Relaxed crystal structures

TlCuCd2S4 (Pmn21), relaxed in r2SCAN+rVV10:
{"group": "Pmn2_1", "cell": {"a": 8.086, "b": 7.005, "c": 6.62}, "sites": [["Cd", "4b", 0.2497, 0.3288, 0], ["Cu", "2a", 0, 0.8293, -0.0006], ["Tl", "2a", 0, 0.1664, 0.4995], ["S", "2a", 0, 0.8309, 0.3449], ["S", "2a", 0, 0.1393, 0.8867], ["S", "4b", 0.2705, 0.3265, 0.3835]]}

TlCuMgCdS4 (I-4), relaxed in r2SCAN+rVV10:
{"group": "I-4", "cell": {"a": 5.682, "c": 11.293}, "sites": [["Cu", "2a", 0, 0, 0], ["Tl", "2b", 0, 0, 0.5], ["Cd", "2c", 0, 0.5, 0.25], ["Mg", "2d", 0, 0.5, 0.75], ["S", "8g", 0.2368, 0.2223, 0.1212]]}

LiTlCu2Cd2In2S8 (Pmm2), relaxed in r2SCAN+rVV10:
{"group": "Pmm2", "cell": {"a": 4.001, "b": 16.138, "c": 5.587}, "sites": [["Tl", "1a", 0, 0, 0], ["Cu", "2h", 0.5, 0.1212, 0.5004], ["In", "2g", 0, 0.2448, 0.9818], ["Cd", "2h", 0.5, 0.3802, 0.4801], ["Li", "1b", 0, 0.5, 0.0018], ["S", "1c", 0.5, 0, 0.2906], ["S", "2g", 0, 0.1243, 0.7057], ["S", "2h", 0.5, 0.2368, 0.2525], ["S", "2g", 0, 0.3733, 0.7566], ["S", "1d", 0.5, 0.5, 0.2141]]}

LiCu2Cd2In3Se8 (Pmm2), relaxed in r2SCAN+rVV10:
{"group": "Pmm2", "cell": {"a": 4.171, "b": 16.846, "c": 5.824}, "sites": [["In", "1a", 0, 0, 0], ["Cu", "2h", 0.5, 0.1193, 0.5047], ["In", "2g", 0, 0.2436, 0.9889], ["Cd", "2h", 0.5, 0.379, 0.4884], ["Li", "1b", 0, 0.5, 0.0131], ["Se", "1c", 0.5, 0, 0.2737], ["Se", "2g", 0, 0.1205, 0.7158], ["Se", "2h", 0.5, 0.2365, 0.264], ["Se", "2g", 0, 0.3736, 0.7655], ["Se", "1d", 0.5, 0.5, 0.2257]]}

LiCuCdGeSe2S2 (Pmn21), relaxed in r2SCAN+rVV10:
{"group": "Pmn2_1", "cell": {"a": 3.965, "b": 15.812, "c": 5.626}, "sites": [["Cu", "2a", 0, 0.0596, 0], ["Ge", "2a", 0, 0.8159, 0.9682], ["Li", "2a", 0, 0.3088, 0.0204], ["Cd", "2a", 0, 0.5636, 0.023], ["Se", "2a", 0, 0.9407, 0.7353], ["Se", "2a", 0, 0.1796, 0.7344], ["S", "2a", 0, 0.7004, 0.7547], ["S", "2a", 0, 0.4295, 0.7899]]}

Li2Cu4Cd4ZnIn4GeSe16 (Pmm2), relaxed in r2SCAN+rVV10:
{"group": "Pmm2", "cell": {"a": 8.245, "b": 16.788, "c": 5.742}, "sites": [["Ge", "1a", 0, 0, -0.0018], ["Zn", "1c", 0.5, 0, -0.0219], ["Cu", "4i", 0.2482, 0.112, 0.4969], ["In", "2g", 0, 0.2396, 0.9907], ["In", "2h", 0.5, 0.2355, 0.9769], ["Cd", "4i", 0.2531, 0.3775, 0.4814], ["Li", "1b", 0, 0.5, -0.0015], ["Li", "1d", 0.5, 0.5, 0.0061], ["Se", "2e", 0.2465, 0, 0.234], ["Se", "2g", 0, 0.1111, 0.7222], ["Se", "2h", 0.5, 0.1118, 0.71], ["Se", "4i", 0.2512, 0.2329, 0.2658], ["Se", "2g", 0, 0.369, 0.7609], ["Se", "2h", 0.5, 0.3701, 0.7704], ["Se", "2f", 0.2488, 0.5, 0.2208]]}

Cu2Cd2Zn2GeS7 (Imm2), relaxed in r2SCAN:
{"group": "Imm2", "cell": {"a": 3.865, "b": 27.353, "c": 5.438}, "sites": [["Ge", "2a", 0, 0, 0], ["Cu", "4d", 0, 0.4335, 0.0334], ["Zn", "4d", 0, 0.1357, 0.0423], ["Cd", "4d", 0, 0.2899, 0.0189], ["S", "2b", 0, 0.5, 0.758], ["S", "4d", 0, 0.0665, 0.7611], ["S", "4d", 0, 0.3678, 0.7752], ["S", "4d", 0, 0.2071, 0.8139]]}

Cu2Cd2Zn5GeS10 (Pmm2), relaxed in r2SCAN+rVV10:
{"group": "Pmm2", "cell": {"a": 3.831, "b": 19.233, "c": 5.427}, "sites": [["Ge", "1a", 0, 0, 0.004], ["Cu", "2h", 0.5, 0.0931, 0.5373], ["Zn", "2g", 0, 0.1932, 0.0446], ["Cd", "2h", 0.5, 0.2955, 0.5243], ["Zn", "2g", 0, 0.402, 0.03], ["Zn", "1d", 0.5, 0.5, 0.5311], ["S", "1c", 0.5, 0, 0.2626], ["S", "2g", 0, 0.0944, 0.7652], ["S", "2h", 0.5, 0.186, 0.2786], ["S", "2g", 0, 0.296, 0.822], ["S", "2h", 0.5, 0.4046, 0.2718], ["S", "1b", 0, 0.5, 0.7749]]}

Cu2Cd3Zn4GeS10 (Pmm2), relaxed in r2SCAN+rVV10:
{"group": "Pmm2", "cell": {"a": 3.86, "b": 19.609, "c": 5.413}, "sites": [["Ge", "1a", 0, 0, 0.0003], ["Cu", "2h", 0.5, 0.093, 0.5314], ["Zn", "2g", 0, 0.1882, 0.0423], ["Zn", "2h", 0.5, 0.2819, 0.5289], ["Cd", "2g", 0, 0.3856, 0.025], ["Cd", "1d", 0.5, 0.5, 0.5239], ["S", "1c", 0.5, 0, 0.2595], ["S", "2g", 0, 0.0923, 0.7615], ["S", "2h", 0.5, 0.1862, 0.278], ["S", "2g", 0, 0.2789, 0.7694], ["S", "2h", 0.5, 0.3848, 0.3192], ["S", "1b", 0, 0.5, 0.8186]]}

Cu2Cd2Zn5GeS10 (C2), relaxed in r2SCAN+rVV10:
{"group": "C2", "cell": {"a": 12.003, "b": 5.471, "c": 12.154, "beta": 88.94}, "sites": [["Ge", "2a", 0, -0.0087, 0], ["Cu", "4c", 0.301, 0.0022, 0.0993], ["Cd", "4c", 0.6059, -0.0038, 0.1979], ["Zn", "4c", 0.899, -0.0101, 0.3028], ["Zn", "4c", 0.2018, 0.005, 0.4046], ["Zn", "2b", 0, 0.5002, 0.5], ["S", "4c", 0.6529, 0.2753, 0.0379], ["S", "4c", 0.9405, 0.2318, 0.1414], ["S", "4c", 0.2608, 0.2256, 0.2532], ["S", "4c", 0.551, 0.2629, 0.3574], ["S", "4c", 0.8516, 0.253, 0.4475]]}

Cu2Cd2Zn5GeS10 (C2), relaxed in r2SCAN+rVV10:
{"group": "C2", "cell": {"a": 12.002, "b": 5.466, "c": 24.316, "beta": 88.95}, "sites": [["Cd", "2a", 0, -0.0046, 0], ["Cu", "4c", 0.3025, 0.001, 0.0492], ["Ge", "4c", 0.603, -0.0032, 0.0991], ["Cu", "4c", 0.9043, 0.0038, 0.1486], ["Cd", "4c", 0.2091, -0.0014, 0.197], ["Zn", "4c", 0.5012, -0.0095, 0.2511], ["Zn", "4c", 0.8043, 0.005, 0.3007], ["Zn", "4c", 0.103, 0.001, 0.3489], ["Zn", "4c", 0.4002, 0.0026, 0.3969], ["Zn", "4c", 0.7015, 0.0004, 0.4487], ["Cd", "2b", 0, 0, 0.5], ["S", "4c", 0.6624, 0.2311, 0.0284], ["S", "4c", 0.9508, 0.2758, 0.0797], ["S", "4c", 0.2565, 0.2779, 0.1169], ["S", "4c", 0.543, 0.2324, 0.1705], ["S", "4c", 0.8633, 0.2269, 0.2253], ["S", "4c", 0.1536, 0.2624, 0.2772], ["S", "4c", 0.4536, 0.2539, 0.3234], ["S", "4c", 0.7514, 0.2524, 0.3746], ["S", "4c", 0.0522, 0.2655, 0.4199], ["S", "4c", 0.3416, 0.2297, 0.4728]]}
